Relaxed structures: amorphous Si65H35 at 2.146 g/cm³

A learned potential made each cell by melting and quenching, and DFT then relaxed it at 0 K.

A cell of the glass, at a fixed density (H46Si85), relaxed in r2SCAN+rVV10:
131
Lattice="12.3487 0 0 0 12.3487 0 0 0 12.3487" pbc="T T T"
H 2.545 8.312 0.038
H 1.931 0.459 0.284
H 8.134 6.371 0.398
Si 2.538 5.01 0.472
Si 6.046 8.515 0.48
Si 11.852 2.525 0.61
Si 7.599 1.534 0.651
Si 9.74 9.029 0.738
Si 11.898 8.111 0.812
H 11.949 10.766 0.839
H 1.183 4.642 0.971
H 11.834 6.631 0.964
Si 4.091 2.034 1.154
Si 6.894 11.766 1.226
Si 4.563 12.049 1.185
Si 1.136 1.105 1.369
Si 9.596 5.368 1.389
Si 7.373 4.634 1.757
H 3.74 8.473 1.923
Si 12.223 11.648 2.011
Si 11.02 3.771 2.352
Si 3.653 5.402 2.454
Si 7.497 2.529 2.707
Si 6.403 8.189 2.731
Si 0.812 8.383 2.706
Si 2.927 7.575 2.806
Si 8.697 8.884 2.808
Si 5.891 5.925 2.977
Si 8.246 11.165 2.999
Si 10.241 12.283 2.981
Si 5.261 2.282 3.144
Si 3.806 10.998 3.139
Si 9.707 6.708 3.336
Si 1.424 10.521 3.349
Si 9.684 2.17 3.381
Si 1.923 1.782 3.473
Si 2.254 4.08 3.742
H 4.902 3.524 3.888
Si 0.016 4.753 3.95
Si 3.881 0.745 4.155
Si 11.953 7.103 4.225
Si 5.244 9.392 4.378
Si 10.331 8.926 4.56
H 8.832 3.973 4.706
H 6.168 0.156 4.844
Si 8.631 5.425 4.953
Si 3.29 8.334 4.997
Si 7.44 11.783 5.069
Si 11.013 12.279 5.144
Si 6.345 5.737 5.229
Si 0.402 1.459 5.331
Si 10.204 2.159 5.624
Si 1.722 10.053 5.565
H 8.341 0.391 5.75
Si 3.083 4.344 5.847
Si 11.953 3.623 5.939
H 5.967 2.714 6.023
H 6.09 7.011 5.97
Si 6.91 9.776 6.089
Si 2.708 6.561 6.334
Si 3.885 0.622 6.426
Si 5.321 4.003 6.374
Si 8.956 8.527 6.446
H 8.971 2.272 6.45
Si 0.374 6.966 6.456
H 4.951 11.957 6.617
Si 9.243 6.214 6.986
Si 0.243 9.142 7.062
Si 2.176 11.675 7.111
H 6.44 1.083 7.231
H 4.161 1.846 7.209
Si 10.446 11.981 7.323
Si 1.479 3.609 7.351
Si 0.25 0.487 7.561
H 7.708 3.421 7.589
H 8.105 5.74 7.81
Si 10.451 9.756 7.772
H 1.908 2.305 7.931
Si 11.308 6.03 8.063
H 4.497 10.249 8.116
Si 5.967 10.415 8.116
Si 3.841 6.637 8.349
H 4.746 7.817 8.378
H 2.686 11.119 8.388
Si 6.631 0.275 8.465
H 9.933 3.701 8.505
Si 4.966 4.614 8.576
Si 8.871 0.7 8.701
Si 8.632 3.002 8.67
H 2.992 9.213 8.671
H 7.664 8.205 8.939
Si 1.562 8.959 8.983
Si 0.683 4.878 9.101
H 3.977 3.699 9.206
H 6.472 9.585 9.236
H 4 1.592 9.392
H 6.166 4.683 9.439
H 7.724 5.923 9.694
Si 1.95 6.773 9.668
Si 0.925 0.452 9.809
H 2.394 0.674 9.875
H 8.002 3.418 9.943
Si 8.293 7.266 9.891
Si 10.6 7.266 9.943
Si 5.188 1.077 10.111
Si 10.783 9.54 10.06
H 0.447 3.935 10.229
H 5.586 7.144 10.26
H 11.187 12.243 10.297
Si 0.594 10.51 10.406
H 3.714 10.539 10.58
Si 9.798 0.166 10.725
H 10.032 4.598 10.704
H 0.334 1.39 10.801
H 7.509 4.82 11.153
H 9.5 3.068 11.317
Si 4.694 11.448 11.251
Si 9.084 10.447 11.371
Si 10.64 5.623 11.597
Si 5.131 6.744 11.625
Si 6.736 10.413 11.722
H 12.343 3.31 11.807
H 2.971 4.063 11.757
H 12.051 5.243 11.79
Si 2.818 6.998 11.753
H 1.135 10.386 11.789
Si 5.735 2.452 11.902
H 0.292 8.341 11.904
Si 6.316 4.692 12.021
Si 8.088 7.729 12.129
Si 9.742 1.885 12.174

A cell of the glass, at a fixed density (H46Si86), relaxed in r2SCAN+rVV10:
132
Lattice="12.3961 0 0 0 12.3961 0 0 0 12.3961" pbc="T T T"
Si 11.727 6.166 0.046
Si 2.599 2.191 0.142
H 9.318 4.027 0.241
Si 10.8 4.065 0.183
Si 7.504 6.206 0.197
Si 0.959 0.604 0.346
Si 10.371 7.984 0.294
Si 2.192 11.003 0.398
H 11.723 10.969 0.461
H 9.789 1.133 0.833
Si 3.841 7.92 0.827
Si 1.421 5.962 0.94
Si 5.732 4.995 0.963
Si 5.638 9.413 0.999
H 7.76 0.219 1.252
Si 6.432 0.883 1.306
Si 11.122 9.9 1.303
H 8.289 3.369 1.599
H 7.93 10.247 1.604
H 2.779 8.525 1.703
Si 6.835 3.136 1.767
Si 8.97 6.921 1.846
Si 9.69 0.545 2.191
Si 9.2 10.697 2.241
Si 11.443 3.419 2.297
Si 4.596 6.384 2.339
Si 0.646 1.733 2.439
Si 2.721 2.87 2.365
H 9.755 5.794 2.448
Si 3.062 11.017 2.599
H 11.066 0.543 2.755
Si 2.64 5.199 2.815
H 10.134 3.136 2.935
Si 5.08 12.224 2.877
H 8.824 1.422 2.988
H 11.98 4.628 2.985
H 1.194 8.849 2.958
Si 5.661 8.377 3.077
Si 12.281 9.482 3.27
H 2.152 11.904 3.38
H 9.256 10.166 3.628
H 0.497 0.956 3.706
Si 4.305 1.849 3.651
Si 7.761 7.654 3.754
Si 6.207 3.127 3.957
H 2.811 8.068 3.991
Si 3.71 9.246 3.973
H 7.42 6.26 4.199
H 1.072 7.197 4.322
H 7.512 10.691 4.283
H 4.995 6.133 4.515
H 9.726 12.386 4.54
H 10.864 2.264 4.636
H 11.285 6.582 4.613
Si 6.527 11.735 4.658
H 8.663 4.47 4.806
Si 1.56 5.872 4.765
H 8.87 1.788 4.948
H 0.371 5.013 4.915
Si 11.265 8.05 4.876
Si 7.422 1.495 5.001
Si 0.156 11.027 5.034
Si 5.491 4.921 5.224
Si 3.333 1.463 5.643
Si 9.064 8.375 5.562
Si 10.516 11.926 5.698
H 0.153 3.389 5.799
H 4.272 4.337 5.844
H 2.554 2.693 5.921
Si 11.153 2.932 5.932
Si 2.076 11.923 5.967
Si 9.361 4.454 6.127
Si 3.563 10.118 6.073
H 6.428 5.448 6.253
Si 0.143 9.185 6.519
Si 5.516 11.148 6.724
Si 9.427 10.264 6.863
Si 2.261 6.31 6.96
Si 9.391 6.615 7.027
Si 7.066 1.51 7.23
Si 4.847 0.926 7.336
H 1.26 2.984 7.295
Si 2.27 8.602 7.271
Si 10.85 1.132 7.357
H 11.998 4.786 7.375
H 7.832 0.283 7.543
H 8.23 10.837 7.527
Si 8.022 3.483 7.794
H 7.847 6.787 7.785
H 9.538 1.328 8.042
Si 3.647 4.903 8.152
Si 0.306 5.774 8.249
Si 11.21 9.88 8.307
Si 1.752 11.912 8.296
Si 2.185 3.1 8.441
Si 5.952 4.43 8.409
Si 10.996 7.351 8.516
Si 6.479 10.569 8.787
Si 11.979 12.212 8.873
Si 3.234 1.118 8.959
Si 6.907 6.404 9.063
Si 2.323 9.864 9.217
H 7.346 1.387 9.535
Si 9.233 3.571 9.83
H 11.092 9.673 9.783
Si 4.532 9.922 9.848
H 10.056 11.532 9.836
Si 0.889 4.261 9.914
Si 5.302 7.772 10.002
Si 7.177 0.01 10.073
Si 3.588 6.29 10.074
Si 8.029 9.252 10.166
Si 5.61 3.371 10.435
Si 9.692 7.619 10.422
Si 11.416 3.11 10.548
Si 8.495 5.65 10.599
H 8.635 2.543 10.728
Si 8.975 11.236 10.815
Si 4.147 1.687 10.936
Si 11.816 0.865 10.967
H 12.213 6.319 11.028
H 12.223 9.356 11.166
H 6.816 3.148 11.28
Si 1.308 9.407 11.288
H 10.489 0.523 11.538
Si 4.29 4.788 11.621
Si 5.629 0.219 11.707
Si 2.293 7.37 11.656
Si 6.702 8.213 11.791
Si 2.045 4.285 11.899
Si 4.385 10.772 12.015
H 9.391 11.302 12.233

A cell of the glass, at a fixed density (H46Si85), relaxed in r2SCAN+rVV10:
131
Lattice="12.3487 0 0 0 12.3487 0 0 0 12.3487" pbc="T T T"
Si 2.158 3.653 0.046
Si 3.889 9.603 0.023
Si 7.215 9.556 0.134
H 9.266 11.778 0.08
Si 9.355 8.77 0.525
Si 4.556 11.711 0.599
Si 11.247 10.114 0.696
Si 9.335 0.707 0.83
Si 7.214 1.6 0.86
H 1.432 2.623 0.853
Si 7.133 3.984 0.948
H 1.296 8.166 1.012
Si 2.483 0.194 1.055
H 1.522 11.397 1.145
Si 4.172 6.482 1.232
H 11.235 11.485 1.259
H 6.572 9.226 1.433
Si 2.228 5.329 1.6
Si 11.034 3.674 1.674
Si 12.314 5.599 1.663
H 5.506 11.356 1.692
Si 9.054 4.956 1.786
Si 0.386 8.881 1.955
Si 4.049 8.596 2.118
Si 4.46 2.724 2.233
Si 5.404 4.812 2.326
Si 9.272 7.238 2.261
H 7.85 10.485 2.408
H 0.317 0.074 2.632
Si 2.474 1.691 2.832
H 1.17 9.819 2.781
Si 6.17 1.269 2.911
H 11.033 2.842 2.907
H 2.543 4.689 2.893
H 2.784 8.69 2.867
H 1.305 2.59 2.997
Si 11.453 7.256 3.01
Si 9.649 0.524 3.144
H 3.76 11.527 3.235
H 8.256 7.583 3.281
H 9.941 9.785 3.317
Si 8.818 10.747 3.494
H 6.916 8.773 3.598
Si 5.571 9.363 3.669
Si 5.125 11.659 3.836
Si 11.843 0.236 3.864
Si 8.094 2.036 4.028
Si 8.397 4.343 3.99
H 2.634 0.916 4.092
H 11.845 9.483 4.311
H 2.318 4.429 4.408
Si 6.319 5.32 4.364
H 1.857 7.745 4.398
H 12.13 3.334 4.616
H 6.43 6.79 4.553
H 8.213 10.459 4.814
H 0.494 5.326 4.923
H 1.54 10.6 4.901
Si 11.703 6.26 5.061
H 8.1 8.009 5.142
Si 0.053 10.645 5.055
Si 0.058 2 5.193
H 4.795 11.88 5.268
H 6.828 12.082 5.432
Si 2.837 5.055 5.643
Si 2.661 7.402 5.613
Si 4.448 8.896 5.625
H 4.232 1.443 5.653
H 1.45 1.96 5.694
Si 9.697 5.253 5.656
H 3.602 10.127 5.669
Si 7.332 1.054 5.919
Si 5.019 4.427 6.029
H 12.019 7.258 6.111
Si 8.628 7.246 6.297
Si 5.314 2.144 6.398
H 2.293 0.105 6.576
H 9.327 11.103 6.659
H 6.983 10.074 6.78
Si 10.911 1.624 6.907
H 0.442 3.473 7.029
Si 9.115 0.17 7.088
Si 12.025 9.764 7.169
Si 9.921 3.666 7.324
Si 1.355 4.603 7.327
Si 1.682 8.589 7.399
Si 5.938 9.206 7.416
H 0.485 5.801 7.528
Si 10.128 8.479 7.547
H 2.607 9.763 7.511
Si 2.011 0.374 8.013
Si 5.4 5.542 8.011
Si 7.022 7.153 7.981
Si 12.188 0.873 8.691
Si 5.201 1.852 8.665
Si 8.339 2.941 8.866
H 10.109 11.035 8.994
Si 11.058 4.503 9.141
Si 10.516 6.763 9.062
Si 11.601 11.05 9.05
Si 8.457 0.638 9.22
H 7.816 10.179 9.193
Si 3.053 2.012 9.286
Si 6.272 3.804 9.271
Si 2.39 4.196 9.303
Si 5.151 10.397 9.297
Si 3.65 6.084 9.516
Si 1.939 7.657 9.481
Si 8.944 9.241 9.464
Si 6.277 0.062 9.636
Si 2.934 11.289 9.605
Si 8.342 7.059 9.959
H 9.403 0.351 10.336
Si 12.151 7.62 10.438
H 9.628 9.823 10.646
Si 9.589 3.511 10.69
Si 0.575 4.104 10.666
Si 0.218 1.779 10.783
Si 2.158 9.541 10.835
Si 5.603 8.801 11.024
Si 12.236 9.901 10.984
Si 2.312 0.738 11.123
Si 5.952 4.499 11.423
Si 4.93 6.566 11.378
Si 9.315 5.567 11.576
Si 5.62 0.944 11.669
Si 11.706 5.855 11.825
H 9.908 7.946 11.772
Si 10.782 2.213 12.206
Si 4.361 2.882 12.178
H 7.234 11.037 12.325

A cell of the glass, at a fixed density (H46Si86), relaxed in r2SCAN+rVV10:
132
Lattice="12.3961 0 0 0 12.3961 0 0 0 12.3961" pbc="T T T"
Si 3.978 0.432 0.103
Si 11.891 4.927 0.198
Si 10.234 8.126 0.163
H 6.993 11.006 0.197
H 2.39 9.795 0.297
Si 2.271 1.905 0.485
Si 9.275 0.981 0.631
Si 11.534 9.961 0.631
H 8.882 11.939 0.757
Si 6.15 3.523 0.94
H 5.798 9.112 1.015
Si 3.741 3.65 1.101
Si 5.302 7.738 1.312
Si 1.317 9.694 1.325
Si 0.219 1.146 1.368
H 5.795 11.112 1.63
H 11.848 2.376 1.75
Si 5.291 0.066 1.976
Si 8.957 7.974 2.015
H 8.214 9.278 1.999
Si 1.487 7.512 2.066
H 2.064 5.688 2.227
Si 7.115 6.658 2.257
Si 11.49 4.819 2.538
H 9.302 11.011 2.548
H 3.526 9.502 2.725
Si 10.793 10.538 2.723
Si 9.262 1.74 2.796
Si 7.145 4.457 2.834
Si 3.617 8.018 2.913
Si 2.747 4.557 2.97
H 5.228 10.023 3.129
Si 7.142 0.913 3.22
H 2.75 1.11 3.197
Si 12.359 12.152 3.243
Si 9.416 3.994 3.257
Si 1.79 10.755 3.323
H 0.911 2.129 3.535
Si 3.579 12.306 3.541
Si 12.177 6.826 3.563
Si 0.792 3.597 3.732
Si 8.006 11.21 3.699
H 10.068 0.948 3.769
H 3.545 2.907 3.787
Si 10.487 8.431 3.758
H 3.542 5.323 3.978
Si 6.246 9.867 4.178
Si 6.908 7.67 4.277
H 12.059 0.546 4.451
H 9.008 11.188 4.802
Si 6.129 4.261 4.971
Si 4.297 2.894 5.09
Si 4.124 7.83 5.226
Si 1.121 9.523 5.217
H 11.48 1.655 5.401
Si 4.681 0.645 5.472
Si 6.945 0.827 5.534
Si 8.757 7.909 5.546
Si 9.511 3.995 5.582
H 1.388 0.091 5.664
Si 0.518 6.244 5.787
Si 5.792 6.395 5.858
Si 0.834 4.003 6.03
Si 11.27 9.123 5.958
H 10.768 12.201 5.97
H 2.119 1.542 6.18
Si 7.558 2.948 6.249
Si 11.31 2.802 6.332
Si 2.117 7.768 6.322
H 7.656 12.147 6.291
Si 5.246 9.65 6.397
Si 1.76 11.304 6.484
Si 2.704 2.803 6.722
Si 9.352 6.008 6.766
H 3.57 5.214 7.036
Si 10.719 11.109 6.977
Si 3.989 11.493 6.984
Si 7.494 9.129 7.132
Si 11.33 7.123 7.237
H 9.731 0.896 7.983
Si 6.452 7.211 7.992
H 1.19 2.015 8.204
H 5.437 3.715 8.214
Si 8.841 10.673 8.206
Si 0.31 11.301 8.216
Si 10.656 2.004 8.376
Si 6.899 3.502 8.392
Si 3.173 5.497 8.448
H 4.233 11.755 8.405
H 5.068 1.503 8.467
Si 7.978 5.55 8.634
Si 2.589 7.71 8.611
Si 4.696 8.654 8.568
Si 3.703 2.015 8.735
H 2.019 4.62 8.78
H 6.316 12.188 8.756
Si 0.303 1.089 8.96
H 2.907 0.864 9.227
H 4.367 5.206 9.269
Si 11.41 7.579 9.526
Si 7.599 12.135 9.53
Si 9.712 3.6 9.739
H 3.766 3.002 9.838
Si 10.004 9.495 9.823
Si 7.903 2.095 9.985
H 4.243 11.321 10.13
H 0.329 3.351 10.187
H 0.893 1.016 10.319
Si 0.899 10.38 10.265
Si 1.117 8.042 10.393
H 6.067 4.24 10.455
H 4.886 7.484 10.5
Si 4.856 10.017 10.458
H 2.79 4.454 10.698
H 2.054 11.207 10.713
Si 8.285 6.32 10.78
Si 11.551 3.134 11.096
Si 11.258 11.116 11.075
H 4.624 0.914 11.247
Si 8.369 8.638 11.211
Si 7.004 10.518 11.197
Si 10.519 6.236 11.271
H 1.851 2.357 11.521
H 4 9.394 11.505
Si 6.513 5.076 11.621
Si 4.857 6.637 11.729
Si 11.272 0.938 11.868
Si 3.079 5.229 11.922
Si 7.274 1.835 12.178
H 6.526 0.562 12.266
Si 1.242 6.529 12.329
H 3.552 11.412 12.356

A cell of the glass, at a fixed density (H46Si85), relaxed in r2SCAN+rVV10:
131
Lattice="12.3487 0 0 0 12.3487 0 0 0 12.3487" pbc="T T T"
H 10.499 10.513 0.039
H 0.16 11.13 0.078
Si 1.56 3.48 0.214
Si 5.318 3.933 0.313
H 2.711 10.618 0.503
Si 11.158 7.807 0.587
Si 2.087 1.245 0.674
Si 2.821 7.358 0.738
Si 7.54 10.319 0.733
H 11.471 1.621 0.789
Si 3.623 9.523 0.945
Si 4.863 6.099 1.197
H 9.101 6.179 1.325
Si 6.505 12.327 1.309
Si 8.224 1.522 1.423
H 10.549 4.293 1.42
H 11.876 6.781 1.406
Si 4.181 2.061 1.514
H 10.482 8.743 1.508
Si 7.124 3.614 1.872
H 0.678 11.144 2.045
Si 11.67 1.625 2.276
Si 1.642 4.422 2.353
Si 8.47 5.408 2.44
Si 7.74 8.794 2.382
Si 1.107 0.156 2.47
H 9.768 10.712 2.477
Si 1.721 6.666 2.612
Si 6.617 6.812 2.641
Si 5.02 0.47 3.042
H 9.038 8.699 3.083
Si 9.63 1.26 3.223
Si 4.076 9.26 3.203
Si 3.472 3.323 3.346
Si 12.035 3.647 3.268
H 10.735 7.937 3.608
Si 6.201 9.958 3.584
H 0.427 6.967 3.7
Si 5.649 4.047 3.786
Si 9.634 11.375 3.808
Si 2.859 12.323 3.925
Si 10.208 4.958 4.031
Si 3.384 7.194 4.074
H 1.376 9.514 4.202
H 0.089 10.969 4.177
H 8.317 7.125 4.412
Si 5.45 6.251 4.514
Si 11.363 7.063 4.65
Si 2.616 10.183 4.673
Si 9.194 2.924 4.795
Si 7.576 11.402 4.777
Si 2.539 1.96 5.005
Si 6.232 0.899 5.078
Si 0.264 2.365 5.113
Si 11.393 10.846 5.226
H 2.56 7.447 5.291
Si 7.004 3.091 5.363
H 1.689 4.847 5.387
H 9.59 8.773 5.568
Si 8.388 7.898 5.675
Si 6.74 9.474 5.725
Si 11.549 0.593 6.218
H 0.023 3.305 6.253
H 4.065 7.868 6.403
Si 11.769 8.768 6.373
H 0.908 8.724 6.457
H 11.694 5.429 6.709
Si 5.197 6.958 6.726
H 9.275 10.746 6.731
Si 9.632 1.752 6.763
Si 1.946 5.007 6.853
Si 3.057 9.973 6.915
H 1.457 6.368 7.218
Si 5.898 0.146 7.273
Si 2.674 1.622 7.262
Si 7.6 4.258 7.342
Si 5.324 10.239 7.319
H 0.017 0.636 7.442
Si 8.667 6.395 7.361
Si 4.109 5.155 7.619
H 2.582 8.781 7.673
Si 10.755 5.469 7.861
Si 2.179 11.803 8.004
Si 7.955 0.785 8.139
Si 9.304 11.257 8.129
Si 1.269 3.204 8.157
Si 9.655 3.488 8.235
Si 4.683 1.769 8.331
H 12.188 2.845 8.287
H 10.721 11.681 8.344
H 0.781 11.542 8.413
Si 5.723 3.816 8.544
Si 5.816 8.31 8.496
Si 11.395 8.799 8.766
Si 7.924 7.705 9.133
H 2.969 11.724 9.248
H 11.274 1.052 9.304
H 0.182 9.625 9.273
H 1.816 3.365 9.538
H 1.731 5.877 9.549
H 4.455 10.829 9.538
Si 9.33 9.526 9.607
H 9.645 3.159 9.692
Si 3.186 5.645 9.68
Si 11.406 6.68 9.698
H 6.905 10.746 9.652
H 12.189 4.246 10.019
Si 4.274 7.611 10.074
Si 7.569 1.731 10.331
H 0.328 6.405 10.41
H 3.347 8.727 10.433
Si 5.637 10.939 10.416
H 2.649 0.998 10.452
Si 3.929 1.739 10.493
H 1.557 11.423 10.568
Si 6.722 3.973 10.666
Si 11.447 1.217 10.775
Si 7.683 6.196 10.873
Si 12.031 3.41 11.229
Si 3.428 3.903 11.241
Si 5.755 0.656 11.46
Si 9.915 6.46 11.491
Si 9.261 10.805 11.615
Si 0.813 12.172 11.6
Si 9.269 0.848 11.653
H 2.206 6.869 11.815
Si 5.807 7.202 11.762
H 9.014 3.584 12.087
Si 5.657 9.45 12.148
H 12.188 8.545 12.15
Si 10.279 4.338 12.311

A cell of the glass, at a fixed density (H46Si86), relaxed in r2SCAN+rVV10:
132
Lattice="12.3961 0 0 0 12.3961 0 0 0 12.3961" pbc="T T T"
H 6.736 11.485 0.044
H 11.217 7.123 0.1
Si 2.79 6.93 0.228
Si 2.14 1.529 0.347
H 6.867 1.808 0.333
Si 8.356 1.856 0.388
Si 0.812 10.073 0.437
H 8.618 11.128 0.391
Si 9.047 4.061 0.481
Si 4.996 6.561 0.745
H 9.264 8.898 0.652
H 1.622 11.306 0.684
H 5.089 0.834 1.017
Si 11.275 4.198 1.019
Si 5.738 8.771 1.141
H 2.807 9.597 1.303
Si 11.612 6.457 1.375
Si 3.806 0.258 1.535
H 8.255 4.737 1.545
Si 4.429 4.556 1.849
Si 4.044 10.28 1.778
Si 1.347 7.113 2.007
H 5.579 3.658 2.12
H 7.796 6.827 2.05
Si 9.277 9.332 2.082
Si 11.726 0.604 2.175
Si 2.013 3.35 2.377
Si 8.447 0.788 2.479
Si 0.538 9.221 2.554
Si 9.946 11.451 2.732
H 7.022 0.524 2.813
Si 11.394 2.859 2.906
Si 10.962 8.044 2.907
Si 7.095 9.362 2.887
H 6.746 10.805 3.042
H 6.648 5.019 3.158
Si 3.009 1.484 3.324
Si 7.466 6.235 3.381
H 5.948 2.522 3.619
Si 1.012 0.368 3.757
H 10.394 5.188 3.792
Si 3.6 5.549 3.816
H 5.43 0.138 3.932
Si 9.537 2.055 4.106
Si 1.38 6.091 4.054
Si 3.73 9.994 4.061
Si 0.642 3.944 4.18
H 11.044 7.597 4.314
Si 1.457 10.527 4.27
H 3.689 1.665 4.638
Si 4.012 7.745 4.642
Si 6.355 7.876 4.554
Si 9.246 5.585 4.657
Si 6.137 2.958 5.024
Si 9.631 10.945 5.031
Si 5.247 11.566 5.046
Si 8.343 3.569 5.363
Si 4.311 4.295 5.642
Si 0.196 1.356 5.725
Si 10.42 0.592 5.792
H 6.155 1.687 5.807
H 10.61 3.721 5.812
Si 7.389 10.943 5.845
Si 1.958 7.398 5.932
Si 0.671 9.403 6.146
H 3.195 3.474 6.204
Si 12.047 3.587 6.18
H 11.554 6.381 6.331
Si 10.162 6.946 6.312
Si 10.684 9.23 6.289
Si 6.959 8.77 6.557
H 4.65 5.313 6.664
H 6.769 5.774 6.722
Si 4.229 0.173 6.905
Si 1.989 0.85 7.058
H 9.853 1.069 7.086
H 8.082 8.142 7.303
H 1.365 11.92 7.374
Si 8.574 3.353 7.632
H 9.579 6.592 7.636
Si 7.807 11.792 7.938
Si 7.108 5.108 8.02
Si 1.732 6.296 8.004
H 9.949 3.63 8.122
Si 5.257 8.985 8.107
H 9.259 11.445 8.097
Si 12.283 4.783 8.166
Si 1.365 10.192 8.237
Si 3.664 10.672 8.18
Si 5.346 1.683 8.385
Si 10.414 9.633 8.577
Si 7.655 1.527 8.718
H 7.744 6.184 8.811
Si 5.217 4.013 8.911
H 2.985 3.024 8.983
Si 1.992 1.914 9.092
Si 3.469 5.513 9.291
Si 11.915 11.298 9.324
Si 1.29 8.166 9.397
Si 6.692 10.327 9.381
Si 0.065 2.977 9.605
H 3.942 11.052 9.593
Si 4.916 7.329 9.674
Si 10.946 5.734 9.908
Si 11.447 7.995 9.86
H 8.213 4.036 9.998
H 6.278 6.869 10.025
Si 11.19 1.134 10.099
Si 8.657 9.394 10.058
Si 5.051 1.026 10.551
Si 8.912 0.935 10.686
H 8.622 8.078 10.748
H 2.289 11.597 10.75
Si 2.802 0.591 10.752
Si 8.851 5.099 10.822
H 4.503 8.146 10.836
H 7.898 6.222 10.988
Si 5.375 3.252 11.13
H 11.196 8.572 11.22
H 3.306 9.718 11.212
Si 5.867 11.414 11.238
Si 12.379 4.474 11.339
Si 2.217 5.153 11.29
Si 2.176 8.79 11.443
Si 9.3 11.124 11.47
Si 11.63 11.128 11.623
H 4.622 10.733 11.671
H 6.524 3.784 11.907
H 5.762 6.14 11.933
H 6.385 9.016 12.21
Si 12.213 0.922 12.31
Si 3.394 3.502 12.364
